Relaxed surfaces of SrAu3 (Pnma)

Miller indices refer to the conventional cell with roughly a = 8.2 Å, b = 7.9 Å, c = 5.8 Å. A slab's termination, or an adsorbate's site, needn't be the most stable one. Unless it was free, the lattice is the bulk crystal's, which may come from another functional.

A (110) slab (24 Au and 8 Sr atoms), relaxed in RPBE with the first 16 atoms held:
32
Lattice="5.9546 0 0 0 11.4995 0 0 0 25.5176" pbc="T T F"
Au 5.163 5.137 10.632
Au 3.516 7.413 10.569
Sr 5.207 10.374 11.114
Au 5.416 2.288 11.234
Au 2.438 0.764 11.414
Sr 2.23 4.178 11.534
Au 2.185 9.415 12.016
Au 0.539 7.139 12.079
Au 5.416 4.361 13.439
Au 3.769 2.085 13.502
Sr 3.725 7.322 13.984
Au 3.516 10.735 14.103
Au 0.539 9.212 14.284
Sr 0.747 1.126 14.403
Au 2.438 4.087 14.948
Au 0.792 6.363 14.885
Au 3.673 8.089 7.727
Au 5.144 10.459 7.953
Sr 3.767 2.03 8.403
Au 3.236 5.364 8.459
Au 0.937 3.752 8.705
Sr 0.623 7.232 8.678
Au 0.773 0.942 9.068
Au 2.481 10.234 9.222
Au 3.473 1.266 16.296
Au 5.182 10.557 16.45
Sr 5.331 4.268 16.84
Au 5.017 7.747 16.812
Au 2.719 6.135 17.059
Sr 2.187 9.47 17.115
Au 0.811 1.041 17.565
Au 2.281 3.41 17.79

A (110) slab with N added as an adsorbate (24 Au, 1 N and 8 Sr atoms), relaxed in RPBE with the first 22 atoms held:
33
Lattice="5.9546 0 0 0 11.4995 0 0 0 25.5176" pbc="T T F"
Au 3.673 8.089 6.477
Au 5.144 10.459 6.703
Sr 3.767 2.03 7.153
Au 3.236 5.364 7.209
Sr 0.623 7.232 7.428
Au 0.937 3.752 7.455
Au 0.773 0.942 7.818
Au 2.481 10.234 7.972
Au 3.516 7.413 9.319
Au 5.163 5.137 9.382
Sr 5.207 10.374 9.864
Au 5.416 2.288 9.984
Au 2.438 0.764 10.164
Sr 2.23 4.178 10.284
Au 0.539 7.139 10.829
Au 2.185 9.415 10.766
Au 5.416 4.361 12.189
Au 3.769 2.085 12.252
Sr 3.725 7.322 12.734
Au 3.516 10.735 12.853
Au 0.539 9.212 13.034
Sr 0.747 1.126 13.153
Au 2.452 4.114 13.684
Au 0.827 6.382 13.653
Au 3.439 1.496 14.969
Au 5.056 10.689 15.131
Au 5.126 7.719 15.51
Sr 5.358 4.292 15.596
Au 2.756 6.269 15.793
Sr 2.179 9.497 16.079
Au 1.117 1.256 16.59
Au 2.306 3.649 16.649
N 0.342 10.927 16.735

A (110) slab with N added as an adsorbate (24 Au, 1 N and 8 Sr atoms), relaxed in RPBE with the first 22 atoms held:
33
Lattice="5.9546 0 0 0 11.4995 0 0 0 25.5176" pbc="T T F"
Au 3.673 8.089 6.477
Au 5.144 10.459 6.703
Sr 3.767 2.03 7.153
Au 3.236 5.364 7.209
Sr 0.623 7.232 7.428
Au 0.937 3.752 7.455
Au 0.773 0.942 7.818
Au 2.481 10.234 7.972
Au 3.516 7.413 9.319
Au 5.163 5.137 9.382
Sr 5.207 10.374 9.864
Au 5.416 2.288 9.984
Au 2.438 0.764 10.164
Sr 2.23 4.178 10.284
Au 0.539 7.139 10.829
Au 2.185 9.415 10.766
Au 5.416 4.361 12.189
Au 3.769 2.085 12.252
Sr 3.725 7.322 12.734
Au 3.516 10.735 12.853
Au 0.539 9.212 13.034
Sr 0.747 1.126 13.153
Au 2.486 4.164 13.642
Au 0.814 6.396 13.708
Au 3.473 1.298 15.068
Au 5.196 10.643 15.118
Au 5.189 7.839 15.459
Sr 5.303 4.307 15.615
Au 2.694 6.036 15.991
Sr 2.195 9.589 16.075
Au 0.674 1.14 16.322
Au 2.206 3.398 16.448
N 3.574 7.709 16.694

A (110) slab (24 Au and 8 Sr atoms), relaxed in RPBE with the first 22 atoms held:
32
Lattice="5.9546 0 0 0 11.4995 0 0 0 25.5176" pbc="T T F"
Au 3.673 8.089 6.477
Au 5.144 10.459 6.703
Sr 3.767 2.03 7.153
Au 3.236 5.364 7.209
Sr 0.623 7.232 7.428
Au 0.937 3.752 7.455
Au 0.773 0.942 7.818
Au 2.481 10.234 7.972
Au 3.516 7.413 9.319
Au 5.163 5.137 9.382
Sr 5.207 10.374 9.864
Au 5.416 2.288 9.984
Au 2.438 0.764 10.164
Sr 2.23 4.178 10.284
Au 0.539 7.139 10.829
Au 2.185 9.415 10.766
Au 5.416 4.361 12.189
Au 3.769 2.085 12.252
Sr 3.725 7.322 12.734
Au 3.516 10.735 12.853
Au 0.539 9.212 13.034
Sr 0.747 1.126 13.153
Au 2.405 4.138 13.571
Au 0.775 6.432 13.724
Au 3.457 1.213 15.065
Au 5.166 10.514 15.21
Sr 5.283 4.247 15.553
Au 4.97 7.725 15.612
Au 2.702 6.093 15.829
Sr 2.158 9.44 15.888
Au 0.772 1.018 16.304
Au 2.237 3.38 16.441

A (101) slab (24 Au and 8 Sr atoms), relaxed in RPBE with the first 14 atoms held:
32
Lattice="7.8768 0 0 0 10.2787 0 0 0 24.2437" pbc="T T F"
Au 0.456 8.381 10.112
Au 3.482 8.381 10.112
Au 5.908 7.229 10.926
Au 0.456 2.617 10.991
Au 3.482 2.617 10.991
Sr 5.908 0.183 11.335
Sr 1.969 5.822 11.69
Sr 5.908 4.457 12.554
Sr 1.969 10.095 12.908
Au 1.969 3.05 13.318
Au 4.394 7.662 13.253
Au 7.421 7.662 13.253
Au 4.394 1.898 14.132
Au 7.421 1.898 14.132
Sr 5.908 8.065 7.92
Sr 1.969 3.271 8.254
Au 4.528 0.677 8.535
Au 7.287 0.677 8.535
Au 1.969 6.446 8.483
Au 4.415 5.382 9.226
Au 7.4 5.382 9.226
Au 1.969 0.346 9.437
Au 5.908 3.043 9.533
Au 1.969 7.235 14.711
Au 5.908 9.933 14.807
Au 0.477 4.897 15.018
Au 3.462 4.897 15.018
Au 0.59 9.601 15.708
Au 3.349 9.601 15.708
Au 5.908 3.832 15.761
Sr 5.908 7.007 15.989
Sr 1.969 2.214 16.324

A (101) slab (24 Au and 8 Sr atoms), relaxed in RPBE with the first 18 atoms held:
32
Lattice="7.8768 0 0 0 10.2787 0 0 0 24.2437" pbc="T T F"
Sr 5.908 8.065 6.67
Sr 1.969 3.271 7.004
Au 1.969 6.446 7.233
Au 4.528 0.677 7.285
Au 7.287 0.677 7.285
Au 4.415 5.382 7.976
Au 7.4 5.382 7.976
Au 1.969 0.346 8.187
Au 5.908 3.043 8.283
Au 0.456 8.381 8.862
Au 3.482 8.381 8.862
Au 0.456 2.617 9.741
Au 3.482 2.617 9.741
Au 5.908 7.229 9.676
Sr 5.908 0.183 10.085
Sr 1.969 5.822 10.44
Sr 5.908 4.457 11.304
Sr 1.969 10.095 11.658
Au 1.969 3.054 12.043
Au 4.372 7.62 12.003
Au 7.443 7.62 12.003
Au 4.414 1.861 12.741
Au 7.402 1.861 12.741
Au 1.969 7.203 13.479
Au 5.908 9.952 13.629
Au 0.48 4.864 13.784
Au 3.458 4.864 13.784
Au 5.908 3.784 14.47
Au 0.589 9.558 14.464
Au 3.349 9.558 14.464
Sr 5.908 6.983 14.73
Sr 1.969 2.17 15.027

A (101) slab with N added as an adsorbate (24 Au, 1 N and 8 Sr atoms), relaxed in RPBE with the first 18 atoms held:
33
Lattice="7.8768 0 0 0 10.2787 0 0 0 24.2437" pbc="T T F"
Sr 5.908 8.065 6.67
Sr 1.969 3.271 7.004
Au 1.969 6.446 7.233
Au 4.528 0.677 7.285
Au 7.287 0.677 7.285
Au 4.415 5.382 7.976
Au 7.4 5.382 7.976
Au 1.969 0.346 8.187
Au 5.908 3.043 8.283
Au 0.456 8.381 8.862
Au 3.482 8.381 8.862
Au 0.456 2.617 9.741
Au 3.482 2.617 9.741
Au 5.908 7.229 9.676
Sr 5.908 0.183 10.085
Sr 1.969 5.822 10.44
Sr 5.908 4.457 11.304
Sr 1.969 10.095 11.658
Au 4.356 7.737 11.857
Au 1.884 2.996 12.071
Au 7.36 7.66 12.135
Au 7.264 1.849 12.584
Au 4.322 1.964 12.96
Au 2.202 7.181 13.446
Au 5.766 9.9 13.367
Au 0.394 5.145 13.717
Au 3.38 4.654 13.824
Au 0.355 9.133 14.401
Au 5.976 3.845 14.47
Au 3.348 9.777 14.589
Sr 5.494 7.042 14.769
Sr 1.355 2.262 15.192
N 1.622 10.188 15.588

A (101) slab with N added as an adsorbate (24 Au, 1 N and 8 Sr atoms), relaxed in RPBE with the first 18 atoms held:
33
Lattice="7.8768 0 0 0 10.2787 0 0 0 24.2437" pbc="T T F"
Sr 5.908 8.065 6.67
Sr 1.969 3.271 7.004
Au 1.969 6.446 7.233
Au 4.528 0.677 7.285
Au 7.287 0.677 7.285
Au 4.415 5.382 7.976
Au 7.4 5.382 7.976
Au 1.969 0.346 8.187
Au 5.908 3.043 8.283
Au 0.456 8.381 8.862
Au 3.482 8.381 8.862
Au 0.456 2.617 9.741
Au 3.482 2.617 9.741
Au 5.908 7.229 9.676
Sr 5.908 0.183 10.085
Sr 1.969 5.822 10.44
Sr 5.908 4.457 11.304
Sr 1.969 10.095 11.658
Au 7.474 7.585 12.003
Au 1.806 3.082 12.079
Au 4.556 7.553 12.184
Au 7.259 1.673 12.6
Au 3.461 5.021 13.426
Au 2.093 7.525 13.537
Au 5.413 10.056 13.534
Au 0.536 5.254 13.556
Au 3.873 2.139 13.711
Au 0.167 9.634 14.291
Au 5.761 3.838 14.55
Au 2.873 9.996 14.659
Sr 6.22 6.939 14.99
Sr 0.95 2.625 15.27
N 7.411 4.696 15.408

A (101) slab (24 Au and 8 Sr atoms), relaxed in RPBE with the first 18 atoms held:
32
Lattice="7.8768 0 0 0 10.2787 0 0 0 24.2437" pbc="T T F"
Sr 5.908 8.065 6.67
Sr 1.969 3.271 7.004
Au 1.969 6.446 7.233
Au 4.528 0.677 7.285
Au 7.287 0.677 7.285
Au 4.415 5.382 7.976
Au 7.4 5.382 7.976
Au 1.969 0.346 8.187
Au 5.908 3.043 8.283
Au 0.456 8.381 8.862
Au 3.482 8.381 8.862
Au 0.456 2.617 9.741
Au 3.482 2.617 9.741
Au 5.908 7.229 9.676
Sr 5.908 0.183 10.085
Sr 1.969 5.822 10.44
Sr 5.908 4.457 11.304
Sr 1.969 10.095 11.658
Au 4.297 7.723 11.809
Au 7.468 7.593 12.029
Au 1.931 3.029 12.085
Au 7.224 1.769 12.455
Au 3.382 4.936 13.672
Au 2.222 7.437 13.669
Au 0.427 5.32 13.794
Au 3.942 2.203 13.872
Au 6.012 4 14.448
Au 0.377 9.367 14.396
Au 5.878 0.355 14.512
Sr 5.562 7.342 14.643
Au 3.17 9.913 14.625
Sr 0.962 2.251 15.084

A (110) slab (24 Au and 8 Sr atoms), relaxed in r2SCAN with the first 16 atoms held:
32
Lattice="5.8499 0 0 0 11.2199 0 0 0 25.2898" pbc="T T F"
Au 5.344 10.153 10.502
Au 3.719 7.937 10.554
Sr 3.652 1.801 11.056
Au 3.431 5.157 11.145
Au 0.506 3.661 11.343
Sr 0.728 7.017 11.432
Au 0.794 0.88 11.934
Au 2.419 9.884 11.986
Au 3.431 7.214 13.304
Au 5.056 4.998 13.356
Au 5.344 2.217 13.947
Sr 5.122 10.082 13.858
Au 2.419 0.722 14.145
Sr 2.197 4.077 14.234
Au 2.131 9.161 14.735
Au 0.506 6.945 14.788
Au 5.173 10.774 7.733
Au 3.704 1.853 7.978
Sr 5.08 4.869 8.349
Au 5.617 8.111 8.454
Sr 2.321 9.963 8.606
Au 2.044 6.555 8.718
Au 2.151 3.801 9.06
Au 0.474 1.647 9.198
Au 5.375 4.231 16.092
Au 3.699 2.077 16.23
Au 3.806 10.544 16.571
Sr 3.529 7.135 16.683
Au 0.233 8.987 16.836
Sr 0.77 1.01 16.941
Au 2.145 4.025 17.311
Au 0.677 6.324 17.556

A (110) slab (24 Au and 8 Sr atoms), relaxed in r2SCAN with the first 16 atoms held:
32
Lattice="5.8499 0 0 0 11.2199 0 0 0 25.2898" pbc="T T F"
Au 5.173 10.774 6.483
Au 3.704 1.853 6.728
Sr 5.08 4.869 7.099
Au 5.617 8.111 7.204
Sr 2.321 9.963 7.356
Au 2.044 6.555 7.468
Au 2.151 3.801 7.81
Au 0.474 1.647 7.948
Au 3.719 7.937 9.304
Au 5.344 10.153 9.252
Sr 3.652 1.801 9.806
Au 3.431 5.157 9.895
Au 0.506 3.661 10.093
Sr 0.728 7.017 10.182
Au 0.794 0.88 10.684
Au 2.419 9.884 10.736
Au 4.997 4.94 12.132
Au 3.329 7.16 12.121
Sr 5.12 9.978 12.49
Au 5.228 2.106 12.729
Au 2.465 0.709 12.883
Sr 2.141 3.962 12.905
Au 0.546 6.928 13.407
Au 2.101 9.209 13.562
Au 5.356 4.176 14.822
Au 3.658 2.056 15.055
Au 3.846 10.543 15.275
Sr 3.506 7.05 15.375
Au 0.165 8.918 15.574
Sr 0.762 0.935 15.656
Au 2.087 4.003 16.027
Au 0.642 6.298 16.23

A (110) slab with H added as an adsorbate (48 Au, 1 H and 16 Sr atoms), relaxed in r2SCAN with the first 32 atoms held:
65
Lattice="-11.6998 0 0 -5.8499 -11.2199 0 0 0 25.2898" pbc="T T F"
Au -6.527 -0.446 6.483
Au -0.677 -0.446 6.483
Au -13.845 -9.367 6.728
Au -7.995 -9.367 6.728
Sr -12.47 -6.351 7.099
Sr -6.62 -6.351 7.099
Au -11.933 -3.109 7.204
Au -6.083 -3.109 7.204
Sr -9.379 -1.257 7.356
Sr -3.529 -1.257 7.356
Au -9.656 -4.665 7.468
Au -3.806 -4.665 7.468
Au -15.398 -7.419 7.81
Au -9.548 -7.419 7.81
Au -11.225 -9.573 7.948
Au -5.375 -9.573 7.948
Au -7.981 -3.283 9.304
Au -2.131 -3.283 9.304
Au -12.206 -1.067 9.252
Au -6.356 -1.067 9.252
Sr -13.897 -9.419 9.806
Sr -8.047 -9.419 9.806
Au -14.118 -6.063 9.895
Au -8.269 -6.063 9.895
Au -11.194 -7.559 10.093
Au -5.344 -7.559 10.093
Sr -10.972 -4.203 10.182
Sr -5.122 -4.203 10.182
Au -16.756 -10.34 10.684
Au -10.906 -10.34 10.684
Au -9.281 -1.336 10.736
Au -3.431 -1.336 10.736
Au -12.554 -6.297 12.14
Au -6.71 -6.306 12.138
Au -8.375 -4.09 12.127
Au -2.503 -4.048 12.126
Sr -6.606 -1.232 12.494
Sr -0.721 -1.236 12.481
Au -12.295 -9.11 12.732
Au -6.418 -9.133 12.775
Au -15.176 -10.548 12.921
Au -9.224 -10.498 12.881
Sr -15.386 -7.269 12.878
Sr -9.594 -7.237 12.911
Au -11.232 -4.261 13.382
Au -5.308 -4.329 13.441
Au -3.789 -2.018 13.537
Au -9.602 -2.065 13.564
Au -6.21 -7.053 14.814
Au -12.383 -7.004 14.88
Au -13.916 -9.247 15.036
Au -8.063 -9.066 15.045
Au -2.032 -0.607 15.218
Au -7.894 -0.746 15.286
Sr -8.152 -4.198 15.387
Sr -2.393 -4.097 15.387
Sr -10.954 -10.295 15.622
Au -5.627 -2.263 15.575
Au -11.567 -2.242 15.561
Sr -16.829 -10.224 15.697
Au -9.755 -7.229 16.02
Au -15.255 -7.108 15.968
Au -11.086 -4.879 16.168
Au -5.215 -5.056 16.419
H -5.843 -3.576 16.983

A (110) slab with H added as an adsorbate (48 Au, 1 H and 16 Sr atoms), relaxed in r2SCAN with the first 32 atoms held:
65
Lattice="-11.6998 0 0 -5.8499 -11.2199 0 0 0 25.2898" pbc="T T F"
Au -6.527 -0.446 6.483
Au -0.677 -0.446 6.483
Au -13.845 -9.367 6.728
Au -7.995 -9.367 6.728
Sr -12.47 -6.351 7.099
Sr -6.62 -6.351 7.099
Au -11.933 -3.109 7.204
Au -6.083 -3.109 7.204
Sr -9.379 -1.257 7.356
Sr -3.529 -1.257 7.356
Au -9.656 -4.665 7.468
Au -3.806 -4.665 7.468
Au -15.398 -7.419 7.81
Au -9.548 -7.419 7.81
Au -11.225 -9.573 7.948
Au -5.375 -9.573 7.948
Au -7.981 -3.283 9.304
Au -2.131 -3.283 9.304
Au -12.206 -1.067 9.252
Au -6.356 -1.067 9.252
Sr -13.897 -9.419 9.806
Sr -8.047 -9.419 9.806
Au -14.118 -6.063 9.895
Au -8.269 -6.063 9.895
Au -11.194 -7.559 10.093
Au -5.344 -7.559 10.093
Sr -10.972 -4.203 10.182
Sr -5.122 -4.203 10.182
Au -16.756 -10.34 10.684
Au -10.906 -10.34 10.684
Au -9.281 -1.336 10.736
Au -3.431 -1.336 10.736
Au -12.538 -6.263 12.136
Au -6.722 -6.286 12.139
Au -8.415 -4.078 12.112
Au -2.477 -4.023 12.112
Sr -6.61 -1.23 12.504
Sr -0.671 -1.241 12.492
Au -12.277 -9.103 12.717
Au -6.467 -9.138 12.767
Au -15.175 -10.553 12.891
Au -9.207 -10.491 12.884
Sr -15.384 -7.265 12.861
Sr -9.591 -7.244 12.921
Au -5.23 -4.34 13.393
Au -11.201 -4.19 13.363
Au -3.756 -1.985 13.528
Au -9.456 -2.071 13.714
Au -6.235 -7.061 14.804
Au -13.926 -9.202 14.938
Au -12.354 -7.001 14.873
Au -8.079 -9.07 15.078
Au -1.997 -0.592 15.212
Sr -8.15 -4.309 15.391
Sr -2.367 -4.09 15.37
Au -5.669 -2.349 15.512
Au -7.999 -0.715 15.498
Sr -10.972 -10.331 15.641
Au -11.554 -2.233 15.597
Sr -16.814 -10.205 15.725
Au -15.324 -7.156 15.977
Au -9.779 -7.245 16.042
Au -11.092 -4.877 16.15
Au -5.186 -4.949 16.267
H -13.226 -11.144 16.799

A (110) slab with S added as an adsorbate (48 Au, 1 S and 16 Sr atoms), relaxed in r2SCAN with the first 32 atoms held:
65
Lattice="-11.6998 0 0 -5.8499 -11.2199 0 0 0 25.2898" pbc="T T F"
Au -6.527 -0.446 6.483
Au -0.677 -0.446 6.483
Au -13.845 -9.367 6.728
Au -7.995 -9.367 6.728
Sr -12.47 -6.351 7.099
Sr -6.62 -6.351 7.099
Au -11.933 -3.109 7.204
Au -6.083 -3.109 7.204
Sr -9.379 -1.257 7.356
Sr -3.529 -1.257 7.356
Au -9.656 -4.665 7.468
Au -3.806 -4.665 7.468
Au -15.398 -7.419 7.81
Au -9.548 -7.419 7.81
Au -11.225 -9.573 7.948
Au -5.375 -9.573 7.948
Au -7.981 -3.283 9.304
Au -2.131 -3.283 9.304
Au -12.206 -1.067 9.252
Au -6.356 -1.067 9.252
Sr -13.897 -9.419 9.806
Sr -8.047 -9.419 9.806
Au -14.118 -6.063 9.895
Au -8.269 -6.063 9.895
Au -11.194 -7.559 10.093
Au -5.344 -7.559 10.093
Sr -10.972 -4.203 10.182
Sr -5.122 -4.203 10.182
Au -16.756 -10.34 10.684
Au -10.906 -10.34 10.684
Au -9.281 -1.336 10.736
Au -3.431 -1.336 10.736
Au -12.582 -6.392 12.121
Au -8.146 -4.186 12.054
Au -6.754 -6.527 12.185
Au -2.502 -4.117 12.156
Sr -6.648 -1.204 12.522
Sr -0.791 -1.244 12.52
Au -12.312 -9.165 12.803
Au -6.373 -9.252 12.899
Sr -15.417 -7.262 12.933
Sr -9.692 -7.257 12.924
Au -9.496 -10.584 13.002
Au -15.46 -10.68 13.088
Au -5.481 -4.319 13.34
Au -9.64 -2.35 13.318
Au -11.588 -4.293 13.522
Au -3.82 -2.164 13.535
Au -6.206 -7.059 14.908
Au -12.565 -6.968 14.906
Au -14.054 -9.275 15.029
Au -8.154 -8.946 14.992
Au -8.197 -0.825 15.22
Au -2.424 -0.46 15.18
Sr -8.23 -4.266 15.381
Au -11.083 -2.186 15.541
Au -5.85 -2.24 15.536
Sr -11.176 -10.255 15.741
Sr -2.317 -3.749 15.783
Sr -5.309 -10.143 15.975
Au -15.279 -7.062 16.011
Au -9.934 -7.296 16.062
Au -5.157 -4.836 16.141
Au -11.14 -4.922 16.233
S -1.067 -1.235 17

A (110) slab with S added as an adsorbate (48 Au, 1 S and 16 Sr atoms), relaxed in r2SCAN with the first 32 atoms held:
65
Lattice="-11.6998 0 0 -5.8499 -11.2199 0 0 0 25.2898" pbc="T T F"
Au -6.527 -0.446 6.483
Au -0.677 -0.446 6.483
Au -13.845 -9.367 6.728
Au -7.995 -9.367 6.728
Sr -12.47 -6.351 7.099
Sr -6.62 -6.351 7.099
Au -11.933 -3.109 7.204
Au -6.083 -3.109 7.204
Sr -9.379 -1.257 7.356
Sr -3.529 -1.257 7.356
Au -9.656 -4.665 7.468
Au -3.806 -4.665 7.468
Au -15.398 -7.419 7.81
Au -9.548 -7.419 7.81
Au -11.225 -9.573 7.948
Au -5.375 -9.573 7.948
Au -7.981 -3.283 9.304
Au -2.131 -3.283 9.304
Au -12.206 -1.067 9.252
Au -6.356 -1.067 9.252
Sr -13.897 -9.419 9.806
Sr -8.047 -9.419 9.806
Au -14.118 -6.063 9.895
Au -8.269 -6.063 9.895
Au -11.194 -7.559 10.093
Au -5.344 -7.559 10.093
Sr -10.972 -4.203 10.182
Sr -5.122 -4.203 10.182
Au -16.756 -10.34 10.684
Au -10.906 -10.34 10.684
Au -9.281 -1.336 10.736
Au -3.431 -1.336 10.736
Au -12.564 -6.322 12.126
Au -6.716 -6.325 12.132
Au -8.349 -4.099 12.147
Au -2.45 -4.03 12.126
Sr -6.633 -1.224 12.497
Sr -0.724 -1.221 12.479
Au -12.256 -9.103 12.735
Au -6.409 -9.136 12.791
Au -15.221 -10.579 12.932
Au -9.281 -10.493 12.912
Sr -15.382 -7.288 12.876
Sr -9.597 -7.188 12.938
Au -11.361 -4.239 13.391
Au -5.363 -4.374 13.526
Au -3.836 -2.058 13.474
Au -9.621 -2.143 13.589
Au -6.163 -7.033 14.797
Au -12.434 -7.001 14.875
Au -13.885 -9.304 14.995
Au -8.074 -9.011 15.034
Au -2.085 -0.567 15.165
Au -7.944 -0.783 15.27
Sr -2.535 -4.075 15.474
Au -11.655 -2.229 15.544
Sr -8.151 -4.174 15.599
Au -5.501 -2.235 15.572
Sr -10.963 -10.29 15.688
Sr -16.846 -10.209 15.716
Au -15.205 -7.193 15.975
Au -9.819 -7.222 16.035
Au -11.169 -4.869 16.146
Au -5.201 -5.295 16.671
S -6.121 -3.383 17.608

A (110) slab (48 Au and 16 Sr atoms), relaxed in r2SCAN with the first 32 atoms held:
64
Lattice="-11.6998 0 0 -5.8499 -11.2199 0 0 0 25.2898" pbc="T T F"
Au -6.527 -0.446 6.483
Au -0.677 -0.446 6.483
Au -13.845 -9.367 6.728
Au -7.995 -9.367 6.728
Sr -12.47 -6.351 7.099
Sr -6.62 -6.351 7.099
Au -11.933 -3.109 7.204
Au -6.083 -3.109 7.204
Sr -9.379 -1.257 7.356
Sr -3.529 -1.257 7.356
Au -9.656 -4.665 7.468
Au -3.806 -4.665 7.468
Au -15.398 -7.419 7.81
Au -9.548 -7.419 7.81
Au -11.225 -9.573 7.948
Au -5.375 -9.573 7.948
Au -7.981 -3.283 9.304
Au -2.131 -3.283 9.304
Au -12.206 -1.067 9.252
Au -6.356 -1.067 9.252
Sr -13.897 -9.419 9.806
Sr -8.047 -9.419 9.806
Au -14.118 -6.063 9.895
Au -8.269 -6.063 9.895
Au -11.194 -7.559 10.093
Au -5.344 -7.559 10.093
Sr -10.972 -4.203 10.182
Sr -5.122 -4.203 10.182
Au -16.756 -10.34 10.684
Au -10.906 -10.34 10.684
Au -9.281 -1.336 10.736
Au -3.431 -1.336 10.736
Au -12.564 -6.292 12.133
Au -6.711 -6.297 12.144
Au -8.377 -4.085 12.116
Au -2.52 -4.05 12.119
Sr -6.588 -1.246 12.484
Sr -0.722 -1.241 12.488
Au -12.318 -9.123 12.734
Au -6.469 -9.133 12.751
Au -15.127 -10.538 12.905
Au -9.225 -10.502 12.881
Sr -15.404 -7.275 12.899
Sr -9.586 -7.261 12.915
Au -11.194 -4.286 13.395
Au -5.294 -4.294 13.388
Au -9.594 -2.049 13.556
Au -3.756 -1.996 13.565
Au -6.279 -7.081 14.827
Au -12.29 -7.026 14.841
Au -13.89 -9.212 15.057
Au -8.067 -9.129 15.068
Au -7.867 -0.71 15.261
Au -2.001 -0.648 15.256
Sr -8.192 -4.221 15.359
Sr -2.353 -4.136 15.37
Sr -10.939 -10.325 15.648
Au -11.534 -2.28 15.566
Au -5.7 -2.333 15.569
Sr -16.802 -10.254 15.679
Au -15.374 -7.194 16.016
Au -9.705 -7.243 16.038
Au -11.078 -4.912 16.202
Au -5.194 -4.945 16.209

A (101) slab (24 Au and 8 Sr atoms), relaxed in r2SCAN with the first 14 atoms held:
32
Lattice="7.7415 0 0 0 10.0088 0 0 0 24.0311" pbc="T T F"
Au 0.444 8.163 10.062
Au 3.426 8.163 10.062
Au 0.444 2.567 10.883
Au 3.426 2.567 10.883
Au 5.806 7.061 10.87
Sr 5.806 0.204 11.266
Sr 1.935 5.651 11.584
Sr 5.806 4.358 12.447
Sr 1.935 9.805 12.765
Au 4.315 7.442 13.148
Au 7.297 7.442 13.148
Au 1.935 2.948 13.161
Au 4.315 1.846 13.969
Au 7.297 1.846 13.969
Sr 5.806 7.803 7.885
Sr 1.935 3.208 8.174
Au 4.445 0.634 8.545
Au 7.167 0.634 8.545
Au 1.935 6.332 8.451
Au 4.298 5.224 9.281
Au 7.314 5.224 9.281
Au 5.806 2.957 9.443
Au 1.935 0.377 9.48
Au 1.935 7.052 14.589
Au 5.806 9.631 14.551
Au 0.427 4.785 14.75
Au 3.444 4.785 14.75
Au 0.574 9.375 15.486
Au 3.297 9.375 15.486
Au 5.806 3.677 15.58
Sr 5.806 6.801 15.857
Sr 1.935 2.205 16.146

A (101) slab (24 Au and 8 Sr atoms), relaxed in r2SCAN with the first 16 atoms held:
32
Lattice="7.7415 0 0 0 10.0088 0 0 0 24.0311" pbc="T T F"
Sr 5.806 7.803 6.635
Sr 1.935 3.208 6.924
Au 1.935 6.332 7.201
Au 4.445 0.634 7.295
Au 7.167 0.634 7.295
Au 4.298 5.224 8.031
Au 7.314 5.224 8.031
Au 1.935 0.377 8.23
Au 5.806 2.957 8.193
Au 0.444 8.163 8.812
Au 3.426 8.163 8.812
Au 0.444 2.567 9.633
Au 3.426 2.567 9.633
Au 5.806 7.061 9.62
Sr 5.806 0.204 10.016
Sr 1.935 5.651 10.334
Sr 5.806 4.294 11.163
Sr 1.935 9.781 11.322
Au 1.935 2.953 11.885
Au 4.307 7.367 11.914
Au 7.305 7.367 11.914
Au 4.311 1.763 12.611
Au 7.301 1.763 12.611
Au 1.935 6.999 13.338
Au 5.806 9.569 13.281
Au 0.418 4.741 13.496
Au 3.453 4.741 13.496
Au 0.587 9.342 14.112
Au 3.284 9.342 14.112
Au 5.806 3.579 14.267
Sr 5.806 6.728 14.599
Sr 1.935 2.143 14.829

A (101) slab with H added as an adsorbate (24 Au, 1 H and 8 Sr atoms), relaxed in r2SCAN with the first 16 atoms held:
33
Lattice="7.7415 0 0 0 10.0088 0 0 0 24.0311" pbc="T T F"
Sr 5.806 7.803 6.635
Sr 1.935 3.208 6.924
Au 1.935 6.332 7.201
Au 4.445 0.634 7.295
Au 7.167 0.634 7.295
Au 4.298 5.224 8.031
Au 7.314 5.224 8.031
Au 1.935 0.377 8.23
Au 5.806 2.957 8.193
Au 0.444 8.163 8.812
Au 3.426 8.163 8.812
Au 0.444 2.567 9.633
Au 3.426 2.567 9.633
Au 5.806 7.061 9.62
Sr 5.806 0.204 10.016
Sr 1.935 5.651 10.334
Sr 5.921 4.325 11.139
Sr 1.998 9.776 11.348
Au 7.305 7.603 11.791
Au 1.873 2.89 11.923
Au 4.283 7.285 11.978
Au 4.419 1.908 12.373
Au 7.276 1.747 12.909
Au 3.477 4.816 13.193
Au 5.63 9.608 13.302
Au 1.577 6.758 13.453
Au 0.209 4.391 13.623
Au 3.186 8.928 14.131
Au 0.503 9.316 14.053
Au 5.588 3.513 14.641
Sr 5.998 6.697 14.581
Sr 2.468 1.965 14.849
H 4.501 3.151 15.863

A (101) slab with S added as an adsorbate (24 Au, 1 S and 8 Sr atoms), relaxed in r2SCAN with the first 16 atoms held:
33
Lattice="7.7415 0 0 0 10.0088 0 0 0 24.0311" pbc="T T F"
Sr 5.806 7.803 6.635
Sr 1.935 3.208 6.924
Au 1.935 6.332 7.201
Au 4.445 0.634 7.295
Au 7.167 0.634 7.295
Au 4.298 5.224 8.031
Au 7.314 5.224 8.031
Au 1.935 0.377 8.23
Au 5.806 2.957 8.193
Au 0.444 8.163 8.812
Au 3.426 8.163 8.812
Au 0.444 2.567 9.633
Au 3.426 2.567 9.633
Au 5.806 7.061 9.62
Sr 5.806 0.204 10.016
Sr 1.935 5.651 10.334
Sr 5.826 4.289 11.139
Sr 1.981 9.784 11.323
Au 1.917 2.941 11.896
Au 4.399 7.306 11.991
Au 7.283 7.322 11.979
Au 7.259 1.745 12.556
Au 4.293 1.886 12.76
Au 0.46 4.886 13.228
Au 5.722 9.548 13.201
Au 3.536 4.816 13.344
Au 2.018 7.14 13.334
Au 0.523 9.422 14.054
Au 3.215 9.55 14.155
Au 5.745 3.552 14.368
Sr 5.972 6.706 14.78
Sr 1.708 2.375 14.964
S 7.495 4.394 15.79
